Relaxed point defects in IrLa31O48 (R-3)

Each is one defect in a periodic cell, named by the atoms that it adds and removes. Nearby atoms may have rearranged, and its site needn't be the most stable one. Unless it was free, the lattice is the bulk crystal's, which may come from another functional.

One O vacancy (IrLa31O47, charge +2), loosely relaxed in r2SCAN:
79
Lattice="7.9963 4.6167 6.5483 -7.9963 4.6167 6.5483 0 -9.2334 6.5483" pbc="T T T"
La -2.175 -0.995 3.428
La 0.196 2.386 3.413
La 1.992 -1.412 3.604
O 2.085 0.919 3.795
O -0.193 -2.278 3.887
O -1.888 1.327 3.896
O 0.323 -4.745 5.683
O 3.904 2.623 5.691
O -4.248 2.137 5.772
O 1.867 -1.328 5.915
O -2.053 -0.96 5.945
O 0.221 2.241 5.909
La -1.741 -5.937 6.366
La -0.236 -2.48 6.376
La 2.251 1.038 6.372
La -1.985 1.4 6.385
La 6.011 1.545 6.375
La -3.986 -2.315 6.548
La 0.028 4.61 6.544
O -2.148 -3.733 7.295
O 4.329 0.02 7.295
O -2.126 3.73 7.299
O -0.121 -7.26 7.509
O 6.268 3.646 7.539
O 0.094 -2.179 8.73
O 1.855 1.172 8.717
O -1.931 1.034 8.757
O -5.845 1.077 8.948
O 2.099 -5.563 8.99
O 3.827 -2.568 8.995
O -4.138 -2.015 8.993
O 0.321 4.586 8.997
O 3.726 4.63 9.095
La -1.99 -3.18 9.634
La 3.794 -0.139 9.64
La -1.742 3.362 9.669
La 4.004 -6.915 9.822
La 0.01 0.006 9.822
La 7.995 0.011 9.813
La 3.997 6.914 9.811
La 1.77 -3.35 9.988
La -3.78 0.151 9.998
La 2.02 3.187 9.993
O -3.712 -4.581 10.619
O 5.889 -0.935 10.573
O -2.095 5.581 10.611
O -0.312 -4.584 10.651
O 4.127 2.023 10.662
O -3.794 2.562 10.698
O -1.853 -1.15 10.897
O 1.942 -1.013 10.896
O -0.076 2.189 10.918
O 6.153 -3.71 12.1
O 0.151 7.392 12.136
O -6.362 -3.96 12.294
O 2.143 -3.719 12.33
O -4.331 -0.026 12.344
O 2.146 3.747 12.35
La -4.114 -4.761 12.849
Ir 7.836 -4.533 12.918
La -3.972 2.291 13.128
La 1.712 5.849 13.195
La 4.231 -4.462 13.313
La -6.039 -1.548 13.28
La 1.998 -1.416 13.262
La -2.24 -1.033 13.267
La 0.22 2.429 13.283
O -0.211 -2.263 13.718
O -1.843 1.3 13.728
O 2.064 0.956 13.751
O -3.938 -2.654 13.921
O -0.299 4.713 13.915
O 4.217 -2.083 13.957
O 1.886 -1.311 15.758
O -2.089 -0.965 15.758
O 0.242 2.286 15.81
La -0.213 -2.373 16.194
La 2.18 0.986 16.189
La -1.958 1.379 16.208

One O vacancy (IrLa31O47, charge +1, atomic moments summing to 1 μB), loosely relaxed in r2SCAN:
79
Lattice="7.9963 4.6167 6.5483 -7.9963 4.6167 6.5483 0 -9.2334 6.5483" pbc="T T T"
La -3.994 2.307 3.287
La -2.157 -0.992 3.45
La 0.219 2.375 3.428
La 1.935 -1.376 3.51
O -0.192 -2.302 3.914
O 2.114 0.951 3.851
O -1.87 1.33 3.915
O 0.308 -4.801 5.714
O 3.952 2.616 5.721
O -4.229 2.104 5.779
O 1.845 -1.317 5.873
O 0.223 2.255 5.918
O -2.045 -0.972 5.951
La -0.237 -2.518 6.381
La 2.257 1.039 6.363
La -1.979 1.404 6.393
La 6.056 1.549 6.397
La -4.251 4.439 6.353
Ir -7.818 4.497 6.716
O -2.157 -3.771 7.277
O 4.339 0.038 7.27
O -2.156 3.728 7.315
O -0.064 -7.471 7.558
O 6.482 3.684 7.586
O 0.1 -2.205 8.74
O 1.856 1.175 8.72
O -1.924 1.035 8.763
O 3.762 -2.519 8.897
O 2.109 -5.567 9.015
O -4.125 -2.017 8.981
O -5.839 1.048 8.985
O 0.317 4.598 8.994
O 3.764 4.631 9.128
La -2.003 -3.218 9.629
La 3.795 -0.127 9.625
La -1.75 3.372 9.67
La 4.023 -6.891 9.839
La -7.976 -0.009 9.821
La 0.012 -0.005 9.822
La 1.795 -3.354 10.015
La -3.785 0.146 9.991
La 2.031 3.208 9.99
O 5.905 -0.817 10.516
O -3.832 2.587 10.636
O -2.072 5.592 10.645
O -3.72 -4.582 10.674
O -0.305 -4.587 10.651
O 4.122 2.038 10.656
O -1.85 -1.176 10.886
O 1.943 -1.021 10.909
O -0.066 2.191 10.895
O 5.547 -3.394 11.802
O -6.32 -3.788 12.164
O 0.199 7.341 12.165
O -4.348 -0.044 12.325
O 2.118 -3.733 12.384
O 2.152 3.737 12.351
La 6.236 -1.416 12.856
La -0.006 -4.612 13.096
La -3.991 2.312 13.064
La 4.01 2.274 13.09
La 1.73 5.863 13.227
La 4.238 -4.446 13.282
La -6.033 -1.574 13.276
La 2.015 -1.416 13.285
La -2.253 -1.052 13.253
La 0.217 2.431 13.269
O -1.866 1.293 13.609
O -0.207 -2.249 13.726
O 2.056 0.949 13.734
O -3.939 -2.674 13.947
O -0.29 4.709 13.917
O 4.226 -2.05 14.035
O -2.075 -0.96 15.733
O 1.876 -1.307 15.785
O 0.238 2.281 15.775
La -2.018 1.425 16.143
La -0.204 -2.366 16.202
La 2.178 1 16.221

One La vacancy (IrLa30O48, charge -3), relaxed in r2SCAN:
79
Lattice="7.9963 4.6167 6.5483 -7.9963 4.6167 6.5483 0 -9.2334 6.5483" pbc="T T T"
La -3.994 2.306 3.273
La -2.174 -0.985 3.44
La 0.207 2.353 3.48
O -0.197 -2.29 3.886
O 2.165 0.919 3.872
O -1.917 1.32 3.873
O 0.327 -4.712 5.708
O -4.338 2.071 5.651
O 3.948 2.636 5.731
O 1.868 -1.328 5.933
O 0.154 1.873 5.859
O -2.086 -0.932 5.95
La -1.654 -5.976 6.408
La -0.238 -2.415 6.369
La 2.221 1.04 6.372
La -2.021 1.49 6.409
La 6.013 1.534 6.359
La -4.365 4.436 6.387
La -3.997 -2.308 6.547
La 3.997 -2.309 6.547
Ir -7.995 4.616 6.547
O -2.15 -3.729 7.261
O 4.349 0.007 7.316
O -2.574 3.567 7.532
O -0.036 -7.334 7.615
O 6.4 3.591 7.624
O -6.344 3.688 7.616
O 0.07 -2.124 8.697
O 1.866 1.175 8.743
O -1.913 0.978 8.756
O 2.176 -5.573 9.021
O 3.778 -2.543 8.955
O -4.148 -2.009 8.978
O -5.866 0.929 9.027
O 3.759 4.596 9.039
O 0.339 4.675 9.432
La -2.004 -3.234 9.634
La 3.767 -0.147 9.646
La -1.731 3.404 9.637
La 5.999 -3.228 9.669
La -7.996 0 9.821
La 0.002 0 9.823
La -3.996 6.923 9.821
La 1.734 -3.404 10.004
La -3.763 0.147 9.993
La -5.995 3.225 9.971
La 2.01 3.233 10.009
O -0.335 -4.674 10.214
O -3.755 -4.597 10.604
O 5.869 -0.932 10.616
O -2.171 5.572 10.624
O 4.152 2.007 10.665
O -3.776 2.542 10.687
O -1.864 -1.176 10.899
O 1.918 -0.978 10.887
O -0.067 2.126 10.947
O 6.346 -3.688 12.027
O -6.396 -3.592 12.019
O 0.039 7.333 12.029
O 2.578 -3.568 12.11
O -4.346 -0.009 12.324
O 2.151 3.728 12.383
La 2.022 -1.491 13.234
La 1.658 5.975 13.237
La 4.369 -4.438 13.257
La -6.013 -1.533 13.286
La -2.216 -1.04 13.272
La 0.241 2.41 13.276
O 2.092 0.931 13.692
O -1.869 1.329 13.709
O -0.151 -1.875 13.785
O -3.945 -2.636 13.911
O -0.325 4.71 13.933
O 4.34 -2.072 13.991
O 1.923 -1.323 15.771
O -2.163 -0.921 15.772
O 0.2 2.29 15.758
La -0.205 -2.351 16.164
La 2.177 0.982 16.201

One Ir vacancy (La31O48, charge -3), loosely relaxed in r2SCAN:
79
Lattice="7.9963 4.6167 6.5483 -7.9963 4.6167 6.5483 0 -9.2334 6.5483" pbc="T T T"
O -0.213 -2.258 3.875
O 2.063 0.947 3.875
O -1.849 1.315 3.875
O 0.312 -4.658 5.651
O -4.194 2.058 5.651
O 3.881 2.601 5.651
O 1.856 -1.306 5.986
O -2.062 -0.951 5.984
O 0.204 2.262 5.983
La -0.221 -2.45 6.344
La 2.232 1.038 6.344
La -2.016 1.421 6.345
La -6.212 1.346 6.747
La 1.934 -6.05 6.755
La 4.268 4.706 6.752
O -2.164 -3.719 7.252
O 4.303 -0.012 7.254
O -2.14 3.735 7.256
O 5.866 3.2 7.749
O -0.164 -6.683 7.75
O -5.702 3.479 7.753
O 0.116 -2.18 8.731
O -1.946 0.992 8.732
O 1.83 1.19 8.73
O 3.776 -2.509 8.944
O -4.06 -2.012 8.946
O 0.288 4.523 8.946
O 2.207 -5.48 9.146
O -5.849 0.834 9.145
O 3.648 4.652 9.146
La -1.979 -3.228 9.597
La 3.784 -0.1 9.6
La -1.804 3.332 9.602
La -5.765 -3.587 9.653
La 5.991 -3.2 9.654
La -0.221 6.785 9.651
La 0 0 9.817
La 0.223 -6.788 9.985
La 1.806 -3.33 10.041
La -3.786 0.104 10.044
La -5.994 3.204 9.991
La 1.985 3.228 10.041
La 5.772 3.589 9.987
O -3.642 -4.651 10.492
O 5.849 -0.83 10.493
O -2.207 5.484 10.492
O -0.285 -4.524 10.695
O 4.066 2.016 10.692
O -3.778 2.513 10.69
O -1.829 -1.189 10.909
O 1.943 -0.99 10.909
O -0.112 2.179 10.906
O 5.705 -3.481 11.89
O -5.868 -3.2 11.89
O 0.161 6.686 11.887
O 2.139 -3.732 12.387
O -4.306 0.013 12.388
O 2.163 3.72 12.385
La -4.27 -4.705 12.885
La 6.212 -1.346 12.888
La -1.935 6.048 12.885
La 0 -4.616 13.095
La -3.995 2.309 13.09
La 3.997 2.308 13.093
La 2.015 -1.416 13.297
La -2.237 -1.038 13.295
La 0.219 2.455 13.294
O -0.205 -2.259 13.656
O 2.059 0.954 13.657
O -1.854 1.305 13.657
O -3.881 -2.602 13.988
O 4.194 -2.057 13.988
O -0.311 4.66 13.99
O 1.848 -1.311 15.766
O -2.058 -0.944 15.766
O 0.214 2.256 15.765
La -3.998 -2.305 16.366
La 3.998 -2.307 16.367
La 0 4.616 16.369

One interstitial O atom (IrLa31O49, charge -2), loosely relaxed in r2SCAN:
81
Lattice="7.9963 4.6167 6.5483 -7.9963 4.6167 6.5483 0 -9.2334 6.5483" pbc="T T T"
La 0.019 -4.613 3.303
La 1.978 -1.357 3.424
La -2.153 -1.008 3.424
O -0.173 -2.287 3.885
O 2.152 0.962 3.879
O -1.823 1.204 3.985
O 0.36 -4.711 5.733
O -4.205 2.125 5.716
O 3.96 2.652 5.694
O 1.887 -1.278 5.937
O -2.039 -0.918 5.959
O 0.212 2.284 5.967
La 2.248 1.063 6.334
La -0.214 -2.429 6.352
La -2.003 1.44 6.383
La 6.052 1.549 6.359
La -4.323 4.455 6.382
La -3.984 -2.255 6.536
La -1.66 -5.95 6.562
La 0.048 4.63 6.581
O -2.163 -3.605 7.107
O 4.347 0.033 7.283
O -2.154 3.758 7.339
O 0.079 -7.409 7.582
O 6.405 3.608 7.597
O -6.289 3.691 7.602
O 0.126 -2.203 8.713
O 1.871 1.196 8.721
O -1.914 1.03 8.755
O -1.801 -5.698 8.934
O 2.116 -5.511 9.011
O 3.85 -2.532 8.978
O -4.1 -2.019 8.962
O -5.825 0.946 9.028
O 0.34 4.612 9.032
O 3.818 4.631 9.004
La -1.969 -3.389 9.549
La 3.825 -0.124 9.642
La -3.756 -6.782 9.726
La -1.745 3.376 9.66
La 3.994 -6.899 9.812
La 0.008 -0.011 9.814
La 0.095 -6.732 9.932
La 1.805 -3.336 10.017
La -3.745 0.116 10.005
La 2.065 3.249 9.98
O 5.899 -0.89 10.554
O 4.121 2.043 10.647
O -2.106 5.576 10.595
O -3.786 -4.503 10.69
O -3.778 2.569 10.664
O -0.191 -4.409 10.817
O -1.807 -1.122 10.92
O 1.956 -0.998 10.881
O -0.051 2.195 10.892
O 6.357 -3.689 12.047
O -6.341 -3.622 12.019
O 0.078 7.282 12.015
O -4.293 -0.002 12.344
O 2.139 3.791 12.316
O 2.208 -3.734 12.359
Ir -7.952 -4.629 13.075
La -3.974 2.324 13.092
La 4.366 -4.438 13.25
La -6.002 -1.537 13.263
La 2.022 -1.399 13.262
La -2.217 -1.026 13.261
La 0.235 2.49 13.262
La 1.725 5.999 13.253
O -0.188 -2.234 13.717
O 2.052 0.99 13.674
O -1.828 1.327 13.687
O 4.182 -2.114 13.783
O -3.919 -2.62 13.942
O -0.294 4.759 13.94
O 1.941 -1.295 15.726
O 0.235 2.314 15.746
O -2.068 -0.928 15.759
La -0.178 -2.344 16.211
La 2.198 1.008 16.212
La -1.921 1.43 16.254

One interstitial La atom (IrLa32O48, charge +3), loosely relaxed in r2SCAN:
81
Lattice="7.9963 4.6167 6.5483 -7.9963 4.6167 6.5483 0 -9.2334 6.5483" pbc="T T T"
La -0.003 -0.004 2.339
O -0.216 -2.134 3.781
O 1.956 0.873 3.781
O -1.737 1.255 3.781
O 0.315 -4.668 5.693
O -4.199 2.062 5.692
O 3.888 2.599 5.693
O 1.912 -1.377 5.954
O -2.149 -0.97 5.952
O 0.234 2.341 5.955
La -1.701 -5.932 6.332
La 5.992 1.477 6.329
La -4.281 4.442 6.332
La -0.244 -2.446 6.397
La 2.237 1.012 6.397
La -1.998 1.432 6.396
La 0.017 4.693 6.658
O -2.142 -3.753 7.299
O 4.318 0.019 7.3
O -2.176 3.728 7.299
O -0.053 -7.33 7.534
O 6.371 3.611 7.529
O -6.319 3.708 7.533
O 0.09 -2.177 8.718
O -1.928 1.007 8.716
O 1.837 1.163 8.717
O 2.08 -5.505 9.049
O 3.844 -2.558 9.035
O -4.136 -2.054 9.035
O -5.806 0.949 9.049
O 0.291 4.602 9.035
O 3.73 4.552 9.049
La -2.035 -3.189 9.646
La 3.775 -0.172 9.647
La -1.743 3.353 9.647
La -0.001 -0.002 9.828
La 1.803 -3.274 10.023
La -3.732 0.073 10.025
La 1.935 3.194 10.022
La 0.241 -6.491 10.204
La -5.737 3.035 10.205
La 5.506 3.449 10.201
O -3.717 -4.65 10.59
O 5.884 -0.898 10.589
O -2.168 5.541 10.587
O -0.31 -4.406 10.787
O 3.972 1.932 10.784
O -3.659 2.468 10.785
O -1.845 -1.175 10.901
O 1.936 -1.015 10.901
O -0.09 2.185 10.898
O 6.328 -3.733 11.97
O -6.393 -3.618 11.97
O 0.066 7.342 11.969
O 2.185 -3.728 12.367
O -4.32 -0.032 12.368
O 2.134 3.755 12.365
La -3.937 2.255 13.204
La 3.922 2.28 13.204
La 4.284 -4.473 13.253
La -6.014 -1.479 13.257
La 2.037 -1.414 13.28
La -2.238 -1.06 13.278
La 0.203 2.465 13.277
La 1.729 5.945 13.254
O -0.184 -2.22 13.721
O 2.013 0.947 13.722
O -1.828 1.266 13.723
O -3.987 -2.649 13.922
O 4.29 -2.134 13.92
O -0.294 4.774 13.922
O 1.919 -1.371 15.745
O -2.144 -0.982 15.745
O 0.225 2.344 15.744
La -0.235 -2.36 16.198
La 2.158 0.969 16.199
La -1.921 1.379 16.2
La -4.018 -2.319 16.345
La 4.016 -2.32 16.345
La 0.001 4.635 16.347
Ir 0.001 -0.003 19.34

One interstitial La atom (IrLa32O48, charge +2, atomic moments summing to 0.9 μB), loosely relaxed in r2SCAN:
81
Lattice="7.9963 4.6167 6.5483 -7.9963 4.6167 6.5483 0 -9.2334 6.5483" pbc="T T T"
La -0.017 0.104 1.34
La -3.961 2.3 3.267
O -0.204 -2.168 3.834
O 1.966 0.912 3.807
O -1.768 1.247 3.79
O 0.305 -4.63 5.695
O -4.195 2.064 5.691
O 3.9 2.6 5.69
O 1.878 -1.316 6.039
O -2.1 -0.952 6.023
O 0.209 2.277 6.044
La -1.733 -5.848 6.385
La -0.232 -2.412 6.422
La 2.227 1.021 6.422
La -1.999 1.413 6.411
La 5.967 1.407 6.371
La -4.231 4.446 6.388
La -4.035 -2.32 6.632
La 4.027 -2.328 6.636
La 0.014 4.637 6.613
La 1.966 -5.968 6.795
La -6.179 1.267 6.805
La 4.239 4.71 6.785
O -2.161 -3.725 7.325
O 4.327 0.008 7.314
O -2.182 3.746 7.306
O -0.113 -6.846 7.825
O 6.094 3.382 7.767
O -5.996 3.577 7.78
O -1.94 1.009 8.745
O 0.082 -2.181 8.765
O 1.851 1.161 8.755
O 3.834 -2.546 9.037
O -4.125 -2.04 9.033
O 0.289 4.54 8.996
O 2.179 -5.478 9.116
O -5.836 0.869 9.115
O 3.673 4.608 9.073
La -2.02 -3.197 9.678
La 3.784 -0.146 9.67
La -1.774 3.325 9.664
La -0.001 -0.003 9.849
La 7.975 0.038 9.817
La -4.024 6.881 9.809
La 1.79 -3.3 10.046
La -3.757 0.108 10.049
La 1.972 3.188 10.044
La 0.244 -6.64 10.193
La -5.899 3.125 10.171
La 5.654 3.524 10.163
O -3.767 -4.62 10.606
O 5.874 -0.929 10.595
O -2.151 5.525 10.578
O -0.315 -4.458 10.784
O 4.027 1.961 10.78
O -3.723 2.501 10.779
O -1.854 -1.168 10.924
O 1.944 -1.01 10.924
O -0.093 2.182 10.923
O 0.143 7.105 11.937
O -6.526 -3.472 12.046
O 6.471 -3.68 12.092
O 2.184 -3.755 12.398
O -4.319 0.01 12.401
O 2.159 3.736 12.398
La 2.036 -1.428 13.28
La -2.257 -1.034 13.283
La 0.217 2.459 13.289
O -0.202 -2.246 13.683
O 2.04 0.939 13.734
O -1.839 1.293 13.742
O -4.011 -2.621 13.903
O 4.283 -2.157 13.909
O -0.279 4.756 13.926
O 1.912 -1.379 15.729
O -2.144 -0.985 15.743
O 0.215 2.339 15.735
La -0.248 -2.439 16.083
La 2.162 0.992 16.158
La -1.927 1.383 16.178
Ir 0.055 -0.21 18.319

O in place of one La atom (IrLa30O49, charge -1), loosely relaxed in r2SCAN:
80
Lattice="7.9963 4.6167 6.5483 -7.9963 4.6167 6.5483 0 -9.2334 6.5483" pbc="T T T"
La 0.179 2.4 3.427
La 1.892 -1.382 3.455
La -2.321 -0.953 3.556
O 2 0.948 3.831
O -1.882 1.382 3.92
O -0.237 -2.28 3.965
O 3.891 2.363 5.561
O 0.274 -4.739 5.658
O -4.28 2.109 5.78
O 1.831 -1.327 5.922
O 0.172 2.268 5.928
O -2.12 -0.949 5.982
La 5.867 1.385 6.231
La 2.188 1.039 6.344
La -4.267 4.452 6.345
La -0.262 -2.469 6.372
La -2.044 1.439 6.373
La 3.954 -2.319 6.525
O -2.125 -3.738 7.282
O 4.278 -0.048 7.273
O -2.197 3.729 7.285
O 0.05 -7.258 7.533
O -6.288 3.812 7.552
O 6.453 2.843 7.938
O 7.008 4.187 7.871
O 0.045 -2.158 8.739
O -1.976 1.018 8.733
O 1.812 1.156 8.726
O 3.78 -2.558 8.95
O 2.081 -5.527 8.965
O -4.156 -2.013 8.959
O -5.942 0.97 9.002
O 0.272 4.576 8.973
O 3.642 4.676 9.538
La -2.047 -3.206 9.624
La 3.733 -0.147 9.626
La -1.791 3.343 9.61
La 3.936 -6.901 9.802
La -0.03 0.002 9.819
La 7.893 0.049 9.774
La 1.731 -3.347 9.993
La -3.832 0.152 9.955
La 1.97 3.221 10.014
O -2.138 5.541 10.474
O -3.779 -4.552 10.61
O -0.38 -4.591 10.61
O 5.802 -0.979 10.608
O -3.852 2.564 10.627
O 4.056 1.96 10.71
O -1.898 -1.156 10.876
O 1.912 -0.986 10.877
O -0.157 2.181 10.91
O 6.882 -3.724 11.888
O -6.34 -3.706 12.003
O 0.051 7.455 12.054
O 1.912 -3.622 12.238
O -4.345 0.009 12.291
O 2.11 3.74 12.393
La 6.236 -1.39 12.919
La 0.011 -4.602 13.071
Ir -7.826 -4.502 13.051
La 3.953 2.261 13.1
La -6.012 -1.458 13.222
La 2.065 -1.502 13.24
La -2.254 -1.029 13.236
La 1.639 5.97 13.238
La 0.204 2.445 13.257
O -0.264 -2.235 13.72
O 2.015 0.94 13.698
O -1.888 1.305 13.717
O -3.963 -2.602 13.856
O -0.351 4.678 13.859
O 4.271 -1.751 14.021
O 1.828 -1.322 15.74
O -2.135 -0.945 15.723
O 0.186 2.312 15.754
La 2.162 0.984 16.132
La -0.249 -2.367 16.159
La -1.992 1.38 16.16
La 3.986 -2.314 16.305

O in place of one La atom (IrLa30O49, charge -3, atomic moments summing to 1.8 μB), loosely relaxed in r2SCAN:
80
Lattice="7.9963 4.6167 6.5483 -7.9963 4.6167 6.5483 0 -9.2334 6.5483" pbc="T T T"
La 1.936 -1.36 3.431
O 2.055 0.983 3.838
O -1.85 1.385 3.842
O -0.148 -2.174 3.981
O 3.895 2.503 5.621
O 0.251 -4.737 5.694
O -4.238 2.12 5.721
O 1.838 -1.321 5.929
O -2.103 -0.95 5.909
O 0.18 2.279 5.888
La 2.235 1.051 6.328
La -2.025 1.428 6.313
La -4.265 4.464 6.342
La -0.249 -2.47 6.359
La 3.972 -2.291 6.516
La 5.904 1.688 6.529
O 4.258 -0.056 7.068
O -2.125 -3.715 7.299
O -2.178 3.752 7.27
O 0.057 -7.377 7.561
O -6.256 3.771 7.567
O 6.867 3.888 7.643
O 0.058 -2.131 8.727
O -1.962 1.027 8.692
O 1.843 1.206 8.692
O 3.81 -2.514 8.922
O 5.798 1.413 8.872
O 2.091 -5.501 8.965
O -4.176 -2.005 9.001
O -5.938 0.991 8.983
O 0.273 4.603 8.968
O 3.681 4.659 9.437
La 3.905 0.006 9.516
La -2.042 -3.193 9.617
La -1.795 3.399 9.62
La 7.694 0.194 9.672
La 0.021 0.028 9.804
La 3.993 -6.881 9.866
La -3.825 0.172 9.941
La 5.714 3.522 9.946
La 0.202 -6.818 9.964
La 1.776 -3.277 9.972
La 1.999 3.238 10.02
O -0.372 -4.568 10.612
O -3.794 -4.535 10.601
O -3.831 2.555 10.603
O -2.118 5.582 10.553
O 5.774 -1.03 10.68
O 3.905 2 10.83
O -1.875 -1.129 10.871
O 1.926 -0.945 10.871
O -0.15 2.206 10.883
O 6.81 -3.693 11.86
O -6.378 -3.66 12.037
O 0.118 7.513 12.006
O 1.936 -3.59 12.225
O -4.347 -0.016 12.278
O 2.127 3.774 12.4
La 6.259 -1.45 12.917
Ir -7.87 -4.565 13.06
La 0.042 -4.591 13.065
La 3.962 2.293 13.106
La -6.021 -1.461 13.228
La 2.064 -1.455 13.221
La -2.248 -1.019 13.245
La 0.195 2.493 13.25
La 1.694 5.981 13.23
O -0.261 -2.238 13.713
O 1.996 0.969 13.719
O -1.871 1.303 13.689
O -0.294 4.76 13.72
O -3.954 -2.604 13.873
O 4.258 -1.745 14.005
O 1.829 -1.311 15.747
O -2.117 -0.939 15.723
O 0.159 2.388 15.703
La 2.114 1.008 16.149
La -0.26 -2.365 16.174
La -1.962 1.394 16.192
La 4.009 -2.333 16.27

O in place of one La atom (IrLa30O49, charge -5), loosely relaxed in r2SCAN:
80
Lattice="7.9963 4.6167 6.5483 -7.9963 4.6167 6.5483 0 -9.2334 6.5483" pbc="T T T"
La -2.127 -1.01 3.379
La 0.188 2.367 3.475
O -0.197 -2.317 3.832
O -1.97 1.283 3.834
O 2.017 0.977 3.927
O 4.01 2.553 5.635
O 0.349 -4.733 5.66
O 0.19 1.851 5.841
O -4.232 2.079 5.759
O 1.911 -1.341 5.908
O -2.028 -1.028 5.899
La -0.176 -2.439 6.314
La 2.234 1.023 6.328
La -1.966 1.421 6.344
La -1.66 -5.991 6.388
La -4.215 4.408 6.548
La -3.938 -2.376 6.562
O -2.105 3.554 7.226
O -2.083 -3.778 7.276
O 4.378 -0.007 7.302
O -6.421 3.618 7.491
O -0.035 -7.282 7.613
O 6.398 3.575 7.567
O 0.11 -2.09 8.658
O -1.985 0.966 8.734
O 1.881 1.188 8.718
O -4.048 4.443 8.929
O 3.82 4.45 8.899
O 2.216 -5.62 8.994
O 3.811 -2.537 8.953
O -4.073 -2.058 8.966
O -5.825 0.899 8.979
La -2.05 3.372 9.492
La 3.77 -0.142 9.617
La -5.754 -3.612 9.694
La -1.98 -3.271 9.652
La -3.974 6.672 9.686
La -7.931 0.029 9.753
La 0.002 0.049 9.76
La -5.885 3.293 9.824
La 3.777 6.774 9.871
La 1.77 -3.422 9.977
La -3.793 0.093 9.998
La 2.105 3.276 10.108
O -0.263 -4.63 10.218
O 1.611 5.545 10.449
O -3.726 -4.642 10.58
O 5.868 -0.906 10.582
O -1.852 5.525 10.584
O 4.118 2.021 10.654
O -0.043 2.29 10.83
O -3.737 2.37 10.753
O -1.802 -1.172 10.887
O 1.902 -0.955 10.856
O -6.365 -3.614 12.031
O 6.333 -3.64 11.983
O -0.038 7.47 11.998
O 2.563 -3.581 12.096
O -4.343 -0.016 12.332
O 2.248 3.609 12.478
La -1.95 6.116 12.859
La 1.666 5.955 12.981
Ir 7.985 -4.587 13.072
La -3.994 2.271 13.084
La 4.391 -4.475 13.18
La 2.038 -1.485 13.21
La 0.276 2.418 13.239
La -5.995 -1.552 13.256
La -2.171 -1.045 13.261
O 2.104 0.919 13.631
O -3.88 -2.546 13.745
O -1.821 1.317 13.68
O -0.12 -1.976 13.815
O -0.291 4.695 13.87
O 4.315 -2.127 13.989
O 1.921 -1.165 15.674
O 0.228 2.288 15.722
O -2.152 -0.924 15.758
La -0.113 -2.255 16.238
La -1.969 1.394 16.186

O in place of one La atom (IrLa30O49, charge -2, atomic moments summing to 0.9 μB), loosely relaxed in r2SCAN:
80
Lattice="7.9963 4.6167 6.5483 -7.9963 4.6167 6.5483 0 -9.2334 6.5483" pbc="T T T"
La 1.89 -1.38 3.438
La 0.182 2.396 3.414
La -2.308 -0.939 3.522
O 1.998 0.945 3.841
O -1.889 1.402 3.915
O -0.235 -2.276 3.971
O 0.272 -4.754 5.647
O 3.869 2.381 5.559
O -4.286 2.11 5.759
O 1.83 -1.328 5.935
O 0.17 2.262 5.93
O -2.109 -0.943 5.976
La 5.866 1.412 6.238
La -4.283 4.457 6.34
La -0.264 -2.489 6.365
La 2.192 1.037 6.352
La -2.057 1.446 6.361
La 3.958 -2.319 6.539
O -2.128 -3.734 7.277
O 4.282 -0.05 7.273
O -2.19 3.73 7.282
O 0.063 -7.25 7.557
O -6.244 3.768 7.58
O 6.382 2.826 7.943
O 6.968 4.21 7.913
O 0.05 -2.158 8.737
O -1.972 1.013 8.727
O 1.81 1.148 8.73
O 2.092 -5.529 8.986
O 3.78 -2.56 8.958
O -4.156 -2.008 8.956
O -5.95 0.954 9.017
O 0.281 4.579 8.976
O 3.643 4.688 9.52
La -2.046 -3.213 9.608
La 3.741 -0.15 9.62
La -1.791 3.348 9.599
La 3.936 -6.906 9.803
La -0.023 0 9.821
La 7.863 0.062 9.764
La 1.74 -3.348 9.994
La -3.832 0.156 9.959
La 1.988 3.217 10.012
O -2.136 5.539 10.467
O -3.773 -4.559 10.591
O -0.376 -4.592 10.616
O 5.796 -0.974 10.609
O -3.843 2.566 10.631
O 4.067 1.959 10.698
O -1.895 -1.157 10.879
O 1.916 -0.985 10.884
O -0.156 2.182 10.898
O 6.819 -3.677 11.875
O -6.303 -3.638 11.978
O 0.056 7.447 12.048
O 1.924 -3.631 12.246
O -4.341 0.005 12.294
O 2.11 3.74 12.386
La 6.253 -1.462 12.915
La 0.016 -4.608 13.079
Ir -7.819 -4.505 13.058
La 3.958 2.258 13.085
La -6.02 -1.479 13.222
La 1.628 5.996 13.241
La 2.06 -1.502 13.251
La -2.25 -1.032 13.254
La 0.201 2.442 13.26
O -0.262 -2.244 13.725
O 2.018 0.936 13.681
O -1.888 1.297 13.71
O -0.353 4.675 13.845
O -3.953 -2.608 13.868
O 4.257 -1.761 14.012
O 1.824 -1.321 15.744
O -2.135 -0.957 15.731
O 0.189 2.335 15.733
La 2.147 0.992 16.149
La -0.251 -2.363 16.174
La -1.968 1.365 16.21
La 3.985 -2.303 16.296
